Relaxed structures from a DFT study of an adlayer of cymene on Ru(10-11)

They can include metastable forms and reference structures, such as a clean host or a free molecule. Learned potentials proposed many of the starting structures, and made any amorphous part.

A slab (Ru96), relaxed in rev-vdW-DF2 with the first 48 atoms held:
96
Lattice="12.7002 0 0 -2.2867 12.4927 0 0 0 27.5" pbc="T T F"
Ru -0.196 1.928 6
Ru 6.154 1.928 6
Ru 1.54 4.01 6
Ru 7.89 4.01 6
Ru 3.275 6.092 6
Ru 9.625 6.092 6
Ru -1.339 8.174 6
Ru 5.011 8.174 6
Ru 0.396 10.256 6
Ru 6.746 10.256 6
Ru 2.132 12.338 6
Ru 8.482 12.338 6
Ru 2.401 1.528 6.343
Ru 8.751 1.528 6.343
Ru 4.136 3.61 6.343
Ru 10.486 3.61 6.343
Ru -0.478 5.692 6.343
Ru 5.872 5.692 6.343
Ru 1.257 7.774 6.343
Ru 7.607 7.774 6.343
Ru 2.993 9.856 6.343
Ru 9.343 9.856 6.343
Ru -1.622 11.938 6.343
Ru 4.728 11.938 6.343
Ru 4.419 1.61 8.058
Ru 10.769 1.61 8.058
Ru -0.196 3.692 8.058
Ru 6.154 3.692 8.058
Ru 1.54 5.774 8.058
Ru 7.89 5.774 8.058
Ru 3.275 7.856 8.058
Ru 9.625 7.856 8.058
Ru -1.339 9.939 8.058
Ru 5.011 9.939 8.058
Ru 0.396 12.021 8.058
Ru 6.746 12.021 8.058
Ru 0.665 1.21 8.401
Ru 7.015 1.21 8.401
Ru 2.401 3.292 8.401
Ru 8.751 3.292 8.401
Ru 4.136 5.374 8.401
Ru 10.486 5.374 8.401
Ru -0.478 7.456 8.401
Ru 5.872 7.456 8.401
Ru 1.257 9.539 8.401
Ru 7.607 9.539 8.401
Ru 2.993 11.621 8.401
Ru 9.343 11.621 8.401
Ru 2.676 1.298 10.154
Ru 9.027 1.298 10.154
Ru 4.412 3.38 10.154
Ru 10.762 3.38 10.154
Ru -0.202 5.462 10.154
Ru 6.148 5.462 10.154
Ru 1.533 7.544 10.154
Ru 7.883 7.544 10.154
Ru 3.269 9.626 10.154
Ru 9.619 9.626 10.154
Ru -1.346 11.708 10.154
Ru 5.004 11.708 10.154
Ru 5.272 0.898 10.483
Ru 11.622 0.898 10.482
Ru 0.658 2.981 10.482
Ru 7.008 2.981 10.482
Ru 2.393 5.063 10.482
Ru 8.744 5.063 10.483
Ru 4.129 7.145 10.483
Ru 10.479 7.145 10.483
Ru -0.486 9.227 10.483
Ru 5.864 9.227 10.482
Ru 1.25 11.309 10.483
Ru 7.6 11.309 10.483
Ru 0.966 0.959 12.145
Ru 7.316 0.959 12.145
Ru 2.702 3.041 12.145
Ru 9.052 3.041 12.145
Ru 4.438 5.123 12.145
Ru 10.788 5.123 12.145
Ru -0.177 7.205 12.145
Ru 6.173 7.205 12.145
Ru 1.559 9.287 12.145
Ru 7.909 9.287 12.145
Ru 3.294 11.369 12.145
Ru 9.645 11.369 12.145
Ru 3.537 0.581 12.427
Ru 9.887 0.581 12.427
Ru 5.272 2.663 12.427
Ru 11.622 2.662 12.427
Ru 0.659 4.745 12.427
Ru 7.008 4.745 12.427
Ru 2.393 6.827 12.427
Ru 8.744 6.827 12.427
Ru 4.129 8.909 12.427
Ru 10.479 8.909 12.427
Ru -0.486 10.992 12.427
Ru 5.865 10.991 12.427
